Relaxed structures: amorphous SiO2/HfO2 with an oxide layer of 75% Ti and 25% Nd

Each slab has the added oxide between SiO2 below and HfO2 above. Learned potentials melted, quenched and relaxed it. DFT then relaxed only its middle, for up to 12 steps.

A slab (Hf24Nd2O111Si24Ti6), relaxed in r2SCAN:
167
Lattice="10.5 0 0 0 10.5 0 0 0 29" pbc="T T F"
O 8.124 0.929 5.208
O 9.106 3.44 5.408
O 7.974 6.078 5.352
O 7.489 8.835 5.425
O 5.513 0.102 5.521
O 0.269 1.223 5.48
Si 9.298 1.867 5.846
Si 7.098 10.354 5.87
O 2.879 0.58 6.02
O 4.642 2.486 6.113
Si 8.251 4.642 6.13
O 5.643 7.14 6.145
Si 7.268 7.373 6.105
O 6.774 4.021 6.33
O 1.047 9.253 6.285
Si 1.318 0.357 6.4
Si 4.408 0.924 6.404
O 4.247 4.987 6.367
O 2.831 7.26 6.464
Si 5.257 3.793 6.799
Si 4.265 6.544 6.787
Si 1.547 7.996 7.191
O 7.22 0.104 7.481
O 9.171 1.807 7.466
O 9.016 5.047 7.52
O 0.276 7.023 7.473
O 8.074 7.434 7.539
O 1.049 0.831 7.937
O 4.71 0.629 7.994
Si 9.333 6.546 8.094
O 5.75 8.758 8.298
O 5.366 3.629 8.412
O 4.401 6.579 8.409
Si 6.03 10.327 8.535
Si 10.263 1.562 8.618
O 2.059 8.61 8.598
O 2.837 3.448 8.972
O 0.25 2.981 9.231
Si 5.138 7.704 9.327
O 9.426 0.712 9.684
Si 4.364 3.517 9.651
O 8.957 6.586 9.678
O 10.468 8.796 9.828
O 6.332 0.339 9.993
Si 1.382 8.078 10.009
Si 1.633 3.051 10.073
O 1.098 6.492 10.259
O 6.342 6.894 10.281
O 4.443 8.556 10.491
O 8.111 9.064 10.502
Si 9.537 9.871 10.539
O 4.74 2.293 10.647
O 4.61 4.848 10.553
Si 7.989 7.452 10.641
O 1.711 1.581 10.823
Si 6.028 1.422 11.159
O 1.637 4.19 11.21
O 7.353 2.364 11.319
O 2.168 8.576 11.306
Si 5.475 5.793 11.497
Si 0.885 5.565 11.631
Si 3.635 8.204 11.906
O 10.267 10.332 11.903
Si 0.86 1.071 12.149
O 9.865 5.177 12.096
O 4.408 6.765 12.205
O 8.193 7.211 12.18
O 6.636 5.177 12.349
O 5.794 0.588 12.523
O 10.393 2.318 12.515
Ti 8.61 2.555 12.645
O 1.64 6.39 12.791
Ti 8.354 5.621 13.136
O 1.834 0.638 13.329
O 3.625 8.867 13.348
O 8.021 1.281 13.748
O 8.187 3.785 13.926
O 6.13 8.589 13.997
Ti 6.687 10.341 14.01
Si 1.552 6.77 14.402
O 1.19 8.393 14.587
O 8.379 6.413 14.726
Ti 2.16 9.956 14.719
O 8.228 9.482 14.861
O 0.492 5.779 15.021
O 3.035 6.601 15.03
Hf 4.505 7.933 15.103
Ti 7.243 2.497 15.243
O 6.144 0.771 15.495
O 5.859 6.423 15.462
Ti 7.424 7.888 15.473
O 5.868 3.544 15.712
O 3.717 9.717 15.698
O 1.35 0.311 16.139
O 8.473 2.209 16.392
O 5.98 8.593 16.631
Nd 9.539 10.488 16.55
Nd 9.663 5.531 16.739
Hf 5.517 5.094 16.885
O 8.51 7.863 16.954
Hf 5.416 10.475 17.391
O 7.424 4.946 17.464
O 3.851 1.221 17.607
O 3.925 3.94 17.722
O 4.036 6.462 17.703
O 0.744 3.99 17.761
O 0.85 6.621 17.794
O 7.529 10.221 17.856
O 0.45 9.306 17.994
O 3.911 9.22 18.133
Hf 2.229 10.401 18.118
Hf 2.362 5.327 18.267
O 9.572 1.483 18.806
Hf 7.608 8.236 18.805
O 5.955 1.452 18.935
Hf 4.101 2.575 19.123
O 6.203 6.742 19.125
O 2.042 1.564 19.224
Hf 0.447 2.871 19.333
O 8.98 6.79 19.286
Hf 4.277 7.702 19.346
Hf 0.577 7.848 19.341
Hf 7.519 5.124 19.449
Hf 7.842 0.813 19.482
O 2.422 6.79 19.687
O 2.337 3.981 19.831
O 5.819 4.016 19.791
O 9.209 3.999 19.841
O 5.902 9.175 19.765
O 8.926 9.443 19.846
O 2.116 9.244 19.854
O 0.511 0.28 21.466
O 4.011 0.287 21.463
O 7.511 0.287 21.465
O 0.515 5.529 21.47
O 4.012 5.538 21.467
O 7.511 5.539 21.47
O 0.514 3.004 21.66
O 4.012 3.012 21.663
O 7.515 3.013 21.658
O 0.512 8.254 21.651
O 4.013 8.26 21.665
O 7.511 8.261 21.663
Hf 5.764 4.129 21.948
Hf 2.261 9.374 21.944
Hf 9.263 9.376 21.945
Hf 2.262 4.125 21.953
Hf 9.266 4.127 21.951
Hf 5.762 9.377 21.95
Hf 4.011 1.539 23.049
Hf 7.513 1.543 23.047
Hf 0.512 6.791 23.049
Hf 0.512 1.536 23.051
Hf 4.011 6.789 23.054
Hf 7.512 6.792 23.054
O 2.261 0.244 23.416
O 5.759 0.249 23.419
O 9.261 0.246 23.418
O 2.265 5.496 23.424
O 5.76 5.498 23.422
O 9.262 5.498 23.423
O 2.26 2.686 23.481
O 5.765 2.689 23.473
O 9.262 2.688 23.478
O 2.257 7.939 23.475
O 5.762 7.94 23.482
O 9.266 7.941 23.474

A slab (Hf24Nd2O111Si24Ti6), relaxed in r2SCAN:
167
Lattice="10.5 0 0 0 10.5 0 0 0 29" pbc="T T F"
O 7.371 4.934 5.281
O 4.651 5.591 5.253
O 1.428 1.684 5.528
O 9.384 2.866 5.523
O 2.756 3.813 5.489
O 6.246 7.569 5.468
O 9.777 0.232 5.793
Si 6.162 5.963 5.77
O 4.251 1.66 5.955
Si 10.389 1.69 6.097
O 6.855 2.518 6.133
Si 8.045 3.649 6.109
Si 3.29 5.213 6.072
O 2.093 6.323 6.084
O 6.211 10.37 6.094
Si 2.782 2.344 6.177
O 8.3 8.687 6.241
O 0.492 8.458 6.431
Si 6.706 8.83 6.414
Si 5.757 1.38 6.568
Si 9.676 9.382 6.676
Si 1.117 7.121 7.123
O 6.214 5.723 7.376
O 8.59 4.231 7.549
O 3.717 4.89 7.602
O 10.267 6.33 7.608
O 10.495 1.789 7.728
O 2.528 2.356 7.796
O 6.161 8.542 7.911
O 5.701 1.542 8.181
O 9.468 9.701 8.247
O 0.676 4.146 8.413
Si 9.78 4.975 8.375
Si 5.046 5.304 8.407
O 2.06 7.514 8.394
Si 1.121 2.605 8.57
O 5.707 4.062 9.243
Si 5.254 8.211 9.226
O 3.874 9.101 9.239
O 4.811 6.627 9.3
Si 5.763 2.443 9.508
Si 2.347 8.608 9.566
O 1.143 9.731 9.618
Si 10.016 9.522 9.738
O 9.289 5.354 9.837
O 1.143 2.241 10.142
O 9.751 7.984 10.238
O 7.127 2.064 10.346
O 4.496 2.212 10.458
O 9.16 0.116 10.589
O 6.14 8.448 10.558
Si 9.446 6.558 10.92
O 2.316 7.967 11.031
Si 8.313 1.335 11.257
O 9.312 2.651 11.343
Si 0.441 2.468 11.596
O 7.965 6.469 11.556
Si 4.617 1.834 12.033
O 5.314 0.388 12.083
O 10.428 6.025 12.07
Ti 6.679 7.753 12.152
O 0.979 3.772 12.371
Nd 7.311 4.378 12.393
O 0.561 1.208 12.584
O 3.143 1.917 12.65
Si 1.971 8.331 12.58
O 7.77 1.036 12.745
O 0.359 8.497 12.716
O 5.48 2.999 12.839
O 5.809 6.209 12.832
O 8.134 8.839 12.803
O 2.619 9.712 13.123
Si 0.203 4.905 13.239
O 2.765 7.162 13.349
O 5.594 8.617 13.413
Ti 6.385 10.349 13.524
Ti 2.06 0.857 13.596
Si 9.549 8.714 13.672
O 9.257 4.294 13.798
Hf 4.448 6.932 14.226
O 5.339 0.99 14.541
O 0.938 5.445 14.528
O 9.917 10.029 14.543
O 6.904 4.338 14.644
O 9.353 7.414 14.616
Ti 5.807 2.701 14.82
O 7.234 9.942 15.235
O 2.348 1.398 15.288
O 3.798 5.412 15.357
O 7.503 2.197 15.534
Ti 8.481 3.861 15.599
Hf 8.782 0.593 15.736
O 1.497 8.104 15.777
Hf 0.168 6.719 15.913
O 4.574 8.078 15.878
O 9.894 2.375 16.023
O 4.908 2.96 16.354
O 9.892 4.821 16.754
Si 3.258 5.036 16.823
Hf 3.285 1.585 17.023
O 2.402 3.668 16.999
Hf 2.949 8.251 17.097
O 7.535 4.471 17.207
Nd 6.445 9.007 17.302
O 2.176 6.168 17.429
O 2.44 10.123 17.372
O 4.938 0.302 17.503
O 9.428 7.23 17.483
O 8.516 -0.001 17.569
Hf 0.363 3.153 17.562
O 4.599 5.227 17.796
Hf 5.909 3.616 18.192
O 1.551 1.654 18.274
Hf 8.585 5.83 18.456
O 4.478 8.076 18.544
O 6.963 7.076 18.573
O 4.254 2.525 18.792
O 9.53 2.641 18.879
O 1.645 8.157 18.994
O 6.821 2.103 19.066
Hf 1.563 10.319 19.193
Hf 5.142 0.84 19.419
Hf 8.535 0.981 19.351
Hf 5.146 6.464 19.381
O 10.466 5.422 19.526
Ti 1.581 6.397 19.479
O 6.535 4.853 19.727
O 6.807 10.18 19.795
O 3.184 5.591 19.876
O 10.177 10.333 19.862
O 3.377 10.382 19.933
O 1.519 1.09 21.497
O 5.013 1.089 21.491
O 8.522 1.092 21.489
O 1.519 6.339 21.493
O 5.016 6.34 21.493
O 8.52 6.343 21.491
O 1.517 3.817 21.687
O 5.014 3.818 21.682
O 8.516 3.82 21.684
O 1.52 9.066 21.685
O 5.015 9.068 21.689
O 8.519 9.072 21.685
Hf 3.266 4.938 21.978
Hf 6.766 4.937 21.977
Hf 10.266 4.937 21.977
Hf 3.267 10.186 21.982
Hf 6.767 10.185 21.976
Hf 10.27 10.188 21.978
Hf 1.516 2.353 23.079
Hf 5.015 2.352 23.072
Hf 8.517 2.351 23.072
Hf 1.517 7.602 23.076
Hf 5.017 7.601 23.077
Hf 8.518 7.604 23.073
O 6.768 1.062 23.442
O 10.267 1.062 23.448
O 3.266 6.312 23.448
O 6.768 6.312 23.445
O 10.267 6.314 23.445
O 3.268 1.063 23.451
O 3.267 3.504 23.504
O 6.764 3.501 23.498
O 10.264 3.503 23.502
O 3.265 8.753 23.509
O 6.767 8.753 23.502
O 10.268 8.755 23.503

A slab (Hf24Nd2O111Si24Ti6), relaxed in r2SCAN:
167
Lattice="10.5 0 0 0 10.5 0 0 0 29" pbc="T T F"
O 0.847 8.879 5.111
O 0.932 1.259 5.326
O 0.265 6.257 5.437
O 2.784 7.264 5.453
Si 1.23 7.497 5.881
O 1.045 3.868 6.031
Si 0.783 10.255 5.962
O 8.918 4.305 6.1
O 5.348 8.243 6.063
O 4.71 5.647 6.191
Si 10.377 4.962 6.344
Si 4.135 7.156 6.31
Si 1.398 2.364 6.455
O 9.794 10.191 6.558
O 8.168 1.87 6.681
O 4.761 0.127 6.847
O 2.973 2.084 6.757
O 6.418 3.913 6.878
O 2.071 10.156 6.98
Si 7.937 3.423 7.054
Si 5.804 9.42 7.131
O 7.31 9.97 7.063
Si 8.584 0.428 7.305
Si 3.33 0.616 7.386
Si 5.347 4.935 7.506
O 1.03 7.616 7.51
O 0.608 2.029 7.836
O 10.328 5.417 7.907
O 3.703 7.353 7.869
O 4.253 4.157 8.415
O 5.888 6.121 8.528
O 8.192 3.64 8.628
O 5.713 8.797 8.635
Si 0.256 6.779 8.675
O 9.165 0.664 8.827
Si 4.938 7.411 8.925
O 3.46 0.611 8.994
Si 0.013 1.452 9.197
O 9.38 7.445 9.265
O 1.341 6.775 9.875
O 1.111 0.627 9.994
Si 4.059 3.749 9.992
O 2.754 2.799 10.139
Si 8.726 3.375 10.124
Si 2.613 1.186 10.246
O 10.159 2.679 10.162
O 4.363 7.509 10.409
O 5.312 2.958 10.676
Si 8.889 7.837 10.79
O 8.928 4.766 10.877
O 3.898 5.037 10.909
O 8.347 9.317 10.911
O 7.76 2.417 11.067
Si 1.265 7.473 11.351
O 7.729 6.886 11.494
Si 3.933 6.486 11.584
O 1.642 9.035 11.561
O 10.191 7.403 11.7
O 2.984 0.733 11.752
Si 6.406 2.96 11.874
Si 8.095 5.439 12.081
O 2.439 6.717 12.167
O 6.795 4.481 12.383
Nd 7.796 0.062 12.627
Si 2.534 9.906 12.595
O 5.046 6.7 12.73
O 3.874 9.125 12.99
O 6.216 1.947 13.095
O 9.027 5.356 13.431
O 1.069 4.562 13.533
O 9.597 9.661 13.613
O 4.167 4.477 13.942
O 6.308 9.618 14.035
O 1.767 10.166 14.023
Si 0.019 5.622 14.141
O 0.501 7.155 14.139
Ti 5.213 5.879 14.318
Ti 4.768 9.008 14.554
Hf 2.483 3.864 14.732
O 6.941 6.159 14.678
Ti 0.202 8.955 14.699
O 3.446 2.102 14.968
O 8.384 2.683 15.1
O 4.261 7.216 15.297
Nd 5.765 1.695 15.527
Hf 7.972 4.672 15.479
O 10.068 5.076 15.644
O 4.146 10.291 15.644
O 7.928 10.478 15.827
Hf 2.235 0.799 15.931
O 6.047 4.013 15.948
O 0.258 0.11 16.029
O 1.218 2.726 16.025
O 9.378 8.136 15.956
O 2.284 5.245 16.19
Hf 9.244 1.5 16.405
O 1.575 8.178 16.354
Si 8.12 9.032 16.516
Ti 2.967 7.045 16.729
O 6.734 8.241 16.814
Hf 0.683 4.32 17.41
O 7.865 5 17.42
O 7.689 1.718 17.725
O 3.972 8.52 17.706
O 4.837 2.617 17.784
O 4.435 5.912 17.828
O 2.613 0.828 17.933
O 9.985 2.744 17.89
Hf 0.189 7.94 17.897
O 8.955 9.308 17.941
Hf 5.894 4.385 18.007
O 10.111 5.986 18.135
O 1.957 6.713 18.363
Ti 5.699 7.835 18.352
O 2.116 3.957 18.801
Hf 3.463 2.29 19.128
O 6.575 6.418 19.058
O 1.196 9.142 19.095
O 6.554 9.183 19.286
Hf 3.09 9.426 19.345
Hf 8.537 2.439 19.385
Hf 8.471 5.662 19.377
O 7.131 3.869 19.525
Hf 3.235 5.697 19.503
Ti 8.292 9.361 19.704
O 4.425 4.095 19.911
O 9.244 7.665 19.892
O 9.127 0.52 19.984
O 4.131 0.564 19.988
O 9.626 4.111 20.014
O 4.142 7.605 19.976
O 3.025 2.328 21.61
O 8.272 2.326 21.606
O 3.02 5.819 21.612
O 8.269 5.819 21.613
O 3.023 9.319 21.613
O 8.271 9.316 21.611
O 0.297 2.322 21.806
O 5.548 2.321 21.802
O 0.295 5.821 21.815
O 5.546 5.82 21.809
O 0.297 9.319 21.809
O 5.547 9.32 21.806
Hf 4.435 0.571 22.095
Hf 9.685 0.571 22.093
Hf 4.431 4.07 22.094
Hf 9.682 4.071 22.099
Hf 4.432 7.568 22.096
Hf 9.682 7.57 22.102
Hf 1.769 2.321 23.194
Hf 7.019 2.321 23.19
Hf 1.768 5.819 23.198
Hf 7.017 5.819 23.197
Hf 1.768 9.319 23.197
Hf 7.017 9.319 23.194
O 0.622 0.571 23.62
O 3.062 0.573 23.565
O 5.872 0.572 23.619
O 8.311 0.573 23.56
O 0.62 4.069 23.625
O 3.06 4.07 23.568
O 5.87 4.069 23.619
O 8.311 4.069 23.57
O 0.619 7.572 23.629
O 3.059 7.569 23.567
O 5.869 7.571 23.622
O 8.309 7.57 23.572
